Relaxed structures from a DFT study of the gas-phase insertion PtCl2(CO)2 + SiCl2 → Pt(SiCl3)Cl(CO)2

They can include metastable forms and fragments. Learned potentials proposed many of the starting structures.

A free molecule (2 C, 4 Cl, 2 O, 1 Pt and 1 Si atoms, singlet), relaxed in ωB97X-D3(BJ):
10
pbc="F F F"
Pt 0.881 -0.026 -0.278
C 1.547 0.388 1.492
O 1.977 0.627 2.505
C 0.179 -0.441 -2.039
O -0.202 -0.682 -3.07
Cl 3.094 -0.118 -1.09
Cl -2.235 -1.751 0.172
Si -1.309 0.051 0.46
Cl -2.385 1.438 -0.591
Cl -1.548 0.514 2.44

The reactants' complex (2 C, 4 Cl, 2 O, 1 Pt and 1 Si atoms, singlet), relaxed in ωB97X-D3(BJ):
10
pbc="F F F"
Pt 0.434 -0.698 0.471
C -0.161 -2.433 -0.015
O -0.526 -3.469 -0.267
C 1.059 -0.208 -1.282
O 1.497 -0.002 -2.299
Cl 1.102 1.378 1.269
Cl -0.163 -1.319 2.581
Cl -2.188 1.212 0.539
Si -0.814 2.835 0.524
Cl -0.239 2.705 -1.521
